Relaxed structures: Cmcm CaAg(010) on Pm-3m MgAg(111)

2 cells of CaAg(010) on 2 of MgAg(111), with [001] along [10-1]; the film is strained by +1.1% and −1.0% in the plane and +0.1% along its normal. The learned potential PET-MAD placed the film on the substrate, for up to three pairs of terminations. DFT then relaxed up to 6 Å on each side of the interface, with the rest of the substrate held and the rest of the film rigid, and the same atoms of each slab alone.

The interface (26 Ag, 12 Ca and 14 Mg atoms), relaxed in r2SCAN+rVV10:
52
Lattice="4.6468 0 0 0 8.0486 0 0 0 43.2" pbc="T T F"
Mg 0.002 2.686 7.48
Mg 2.326 6.71 7.48
Ag 2.328 1.342 8.445
Ag 0.005 5.366 8.445
Mg 0.001 0 9.272
Mg 2.325 4.025 9.272
Ag 4.646 2.684 10.271
Ag 2.322 6.708 10.271
Mg 2.324 1.341 11.223
Mg 0.001 5.366 11.223
Ag 4.645 0 12.136
Ag 2.321 4.024 12.136
Mg 0 2.683 13.078
Mg 2.323 6.707 13.078
Ag 2.323 1.341 14.027
Ag 0 5.366 14.027
Mg 2.32 4.022 15.004
Mg 0.003 8.046 15.004
Ag 4.642 2.668 15.897
Ag 2.329 6.692 15.899
Mg 2.316 1.342 16.824
Mg 0.008 5.366 16.823
Ag 4.639 0.018 17.947
Ag 2.33 4.044 17.948
Mg 0.047 2.701 18.733
Mg 2.275 6.726 18.738
Ag 2.493 1.437 19.543
Ag 4.476 5.461 19.54
Ca 1.451 3.904 21.389
Ca 0.853 7.932 21.384
Ag 3.493 1.904 22.148
Ag 3.455 5.932 22.139
Ag 1.147 1.917 23.801
Ag 1.155 5.944 23.797
Ca 3.524 3.937 24.579
Ca 3.425 7.957 24.579
Ca 1.151 1.927 26.991
Ca 1.151 5.951 26.991
Ag 3.474 3.939 27.768
Ag 3.474 7.963 27.768
Ag 1.151 3.939 29.419
Ag 1.151 7.963 29.419
Ca 3.474 1.927 30.196
Ca 3.474 5.951 30.196
Ca 1.153 3.939 32.603
Ca 1.153 7.963 32.603
Ag 3.479 1.93 33.362
Ag 3.479 5.955 33.362
Ag 1.157 1.927 34.987
Ag 1.157 5.951 34.987
Ca 3.48 3.938 35.759
Ca 3.48 7.962 35.759

The strained slab of Cmcm CaAg(010) alone (12 Ag and 12 Ca atoms), relaxed in r2SCAN+rVV10:
24
Lattice="4.6468 0 0 0 8.0486 0 0 0 28" pbc="T T F"
Ca 1.151 3.932 6.835
Ca 1.151 7.956 6.835
Ag 3.474 1.921 7.606
Ag 3.474 5.945 7.606
Ag 1.151 1.923 9.231
Ag 1.151 5.948 9.231
Ca 3.473 3.933 9.99
Ca 3.473 7.957 9.99
Ca 1.15 1.921 12.397
Ca 1.15 5.945 12.397
Ag 3.474 3.933 13.174
Ag 3.474 7.957 13.174
Ag 1.15 3.933 14.825
Ag 1.15 7.957 14.825
Ca 3.474 1.921 15.602
Ca 3.474 5.945 15.602
Ca 1.152 3.933 18.009
Ca 1.152 7.957 18.009
Ag 3.478 1.924 18.769
Ag 3.478 5.948 18.769
Ag 1.156 1.92 20.393
Ag 1.156 5.945 20.393
Ca 3.479 3.932 21.165
Ca 3.479 7.956 21.165

The interface (26 Ag, 12 Ca and 14 Mg atoms), relaxed in r2SCAN+rVV10:
52
Lattice="4.6468 0 0 0 8.0486 0 0 0 43.2" pbc="T T F"
Ag 2.327 1.344 7.535
Ag 0.004 5.369 7.535
Mg 0.003 0.003 8.218
Mg 2.326 4.027 8.218
Ag 0.001 2.687 8.979
Ag 2.325 6.711 8.979
Mg 2.325 1.343 10.167
Mg 0.002 5.367 10.167
Ag 0.001 0.001 11.063
Ag 2.324 4.025 11.063
Mg 0.002 2.683 11.939
Mg 2.325 6.707 11.939
Ag 2.323 1.341 12.923
Ag 0 5.366 12.923
Mg 0 0 13.872
Mg 2.323 4.024 13.872
Ag 4.646 2.702 14.828
Ag 2.323 6.684 14.85
Mg 2.322 1.317 15.712
Mg 4.645 5.383 15.857
Ag 2.321 3.978 16.583
Ag 4.644 0.014 16.702
Mg 4.643 2.727 17.716
Mg 2.32 6.668 17.73
Ag 2.319 1.302 18.481
Ag 4.643 5.435 18.882
Mg 2.32 3.966 19.295
Mg 4.641 0.144 19.534
Ca 2.317 6.313 21.307
Ag 4.64 4.135 21.528
Ca 2.316 1.901 21.565
Ag 4.64 0.032 22.332
Ag 2.317 4.161 23.53
Ag 2.317 8.011 23.918
Ca 4.64 2.184 24.514
Ca 4.64 5.954 24.503
Ca 2.317 0.07 26.934
Ca 2.317 4.094 26.934
Ag 4.64 2.082 27.711
Ag 4.64 6.106 27.711
Ag 2.317 2.082 29.362
Ag 2.317 6.106 29.362
Ca 4.64 0.07 30.139
Ca 4.64 4.094 30.139
Ca 2.319 2.081 32.546
Ca 2.319 6.106 32.546
Ag 4.644 0.073 33.306
Ag 4.644 4.097 33.306
Ag 2.323 0.069 34.93
Ag 2.323 4.093 34.93
Ca 4.646 2.08 35.702
Ca 4.646 6.105 35.702
